Relaxed surfaces of AlCu3 (Pm-3m)

Miller indices refer to the conventional cell with roughly a = 3.6 Å. A slab's termination, or an adsorbate's site, needn't be the most stable one. Unless it was free, the lattice is the bulk crystal's, which may come from another functional.

A (111) slab (7 Al and 21 Cu atoms), relaxed in r2SCAN:
28
Lattice="5.15 0 0 2.575 4.46 0 0 0 26.7548" pbc="T T F"
Al 0 0 6.987
Cu 2.575 0.006 7.112
Cu 1.292 2.227 7.112
Cu 3.857 2.227 7.112
Cu 1.283 0.741 9.19
Cu 3.867 0.741 9.19
Cu 2.575 2.978 9.19
Al 5.15 2.973 9.165
Al 2.575 1.487 11.283
Cu 5.15 1.488 11.278
Cu 3.864 3.716 11.278
Cu 6.436 3.716 11.278
Al 0 0 13.377
Cu 2.575 0 13.377
Cu 1.287 2.23 13.377
Cu 3.862 2.23 13.377
Cu 1.289 0.744 15.477
Cu 3.861 0.744 15.477
Cu 2.575 2.972 15.477
Al 5.15 2.973 15.472
Al 2.575 1.487 17.59
Cu 5.15 1.482 17.565
Cu 3.858 3.719 17.565
Cu 6.442 3.719 17.565
Cu 3.867 2.233 19.643
Cu 6.432 2.233 19.643
Cu 5.15 4.454 19.643
Al 0 0 19.768

A (100) slab (4 Al and 12 Cu atoms), relaxed in r2SCAN with the first 8 atoms held:
16
Lattice="3.6416 0 0 0 3.6416 0 0 0 26.8856" pbc="T T F"
Cu 1.821 0 10.712
Cu 0 1.821 10.712
Al 0 0 12.532
Cu 1.821 1.821 12.532
Cu 1.821 0 14.353
Cu 0 1.821 14.353
Al 0 0 16.174
Cu 1.821 1.821 16.174
Cu 1.821 0 7.171
Cu 0 1.821 7.171
Al 0 0 8.879
Cu 1.821 1.821 8.915
Cu 1.821 0 17.996
Cu 0 1.821 17.996
Al 0 0 19.838
Cu 1.821 1.821 19.764

A (110) slab (12 Al and 36 Cu atoms), relaxed in r2SCAN:
48
Lattice="5.15 0 0 0 7.2832 0 0 0 29.59" pbc="T T F"
Cu 1.285 5.462 7.299
Cu 3.865 5.462 7.299
Al 0 0.098 8.253
Al 0 3.543 8.253
Cu 2.575 0.017 8.375
Cu 2.575 3.625 8.375
Cu 1.28 1.821 9.578
Cu 3.87 1.821 9.578
Cu 1.284 5.462 9.73
Cu 3.866 5.462 9.73
Cu 0 0.02 10.91
Al 2.575 0.042 10.92
Cu 0 3.622 10.91
Al 2.575 3.6 10.92
Cu 1.283 1.821 12.229
Cu 3.867 1.821 12.229
Cu 1.29 5.462 12.23
Cu 3.86 5.462 12.23
Cu 2.575 0.001 13.507
Al 0 3.645 13.499
Cu 2.575 3.641 13.507
Al 0 7.279 13.499
Cu 1.286 1.821 14.798
Cu 3.864 1.821 14.798
Cu 1.289 5.462 14.792
Cu 3.861 5.462 14.792
Al 2.575 0.004 16.091
Cu 0 3.643 16.083
Al 2.575 3.638 16.091
Cu 0 7.282 16.083
Cu 1.285 1.821 17.36
Cu 3.865 1.821 17.36
Cu 1.292 5.462 17.361
Cu 3.858 5.462 17.361
Al 0 3.683 18.67
Cu 2.575 3.661 18.68
Al 0 7.242 18.67
Cu 2.575 7.263 18.68
Cu 1.291 1.821 19.86
Cu 3.859 1.821 19.86
Cu 1.295 5.462 20.012
Cu 3.854 5.462 20.012
Cu 0 3.658 21.215
Cu 0 7.267 21.215
Al 2.575 3.74 21.337
Al 2.575 7.185 21.337
Cu 1.29 1.821 22.291
Cu 3.86 1.821 22.291

A (221) slab (18 Al and 54 Cu atoms), relaxed in r2SCAN:
72
Lattice="5.15 0 0 0 15.45 0 0 0 25.0648" pbc="T T F"
Cu 1.282 1.132 7.252
Cu 3.868 1.132 7.252
Al 2.575 14.474 7.576
Cu 0 14.513 7.732
Al 0 6.828 7.752
Cu 2.575 6.831 7.783
Cu 1.275 4.736 8.295
Cu 3.875 4.736 8.295
Cu 1.297 12.43 8.333
Cu 3.853 12.43 8.333
Cu 0 2.61 8.833
Al 2.575 2.627 8.785
Al 0 10.306 8.768
Cu 2.575 10.325 8.884
Cu 1.277 8.216 9.422
Cu 3.873 8.216 9.422
Cu 1.29 0.429 9.579
Cu 3.86 0.429 9.579
Al 2.575 6.038 10.097
Al 0 13.725 10.119
Cu 2.575 13.748 10.129
Cu 0 6.03 10.171
Cu 1.288 3.873 10.69
Cu 3.862 3.873 10.69
Cu 1.288 11.578 10.723
Cu 3.862 11.578 10.723
Al 0 1.74 11.331
Cu 2.575 1.759 11.309
Cu 0 9.434 11.291
Al 2.575 9.418 11.294
Cu 1.291 7.3 11.92
Cu 3.859 7.3 11.92
Cu 1.289 15.036 11.957
Cu 3.861 15.036 11.957
Al 0 5.15 12.532
Cu 2.575 5.15 12.532
Cu 0 12.875 12.532
Al 2.575 12.875 12.532
Cu 1.291 3 13.145
Cu 3.859 3 13.145
Cu 1.289 10.714 13.107
Cu 3.861 10.714 13.107
Al 0 8.56 13.734
Cu 0 0.866 13.774
Al 2.575 0.881 13.771
Cu 2.575 8.541 13.756
Cu 1.288 14.172 14.342
Cu 3.862 14.172 14.342
Cu 1.288 6.426 14.374
Cu 3.862 6.426 14.374
Cu 0 4.27 14.894
Al 0 12.025 14.946
Cu 2.575 12.002 14.936
Al 2.575 4.262 14.968
Cu 1.29 9.871 15.485
Cu 3.86 9.871 15.485
Cu 1.277 2.084 15.643
Cu 3.873 2.084 15.643
Cu 0 7.69 16.232
Cu 2.575 15.425 16.18
Al 2.575 7.673 16.279
Al 0 15.444 16.297
Cu 1.297 13.32 16.732
Cu 3.853 13.32 16.732
Cu 1.275 5.564 16.769
Cu 3.875 5.564 16.769
Al 0 3.472 17.313
Cu 2.575 3.469 17.282
Cu 0 11.237 17.333
Al 2.575 11.276 17.488
Cu 1.282 9.168 17.813
Cu 3.868 9.168 17.813
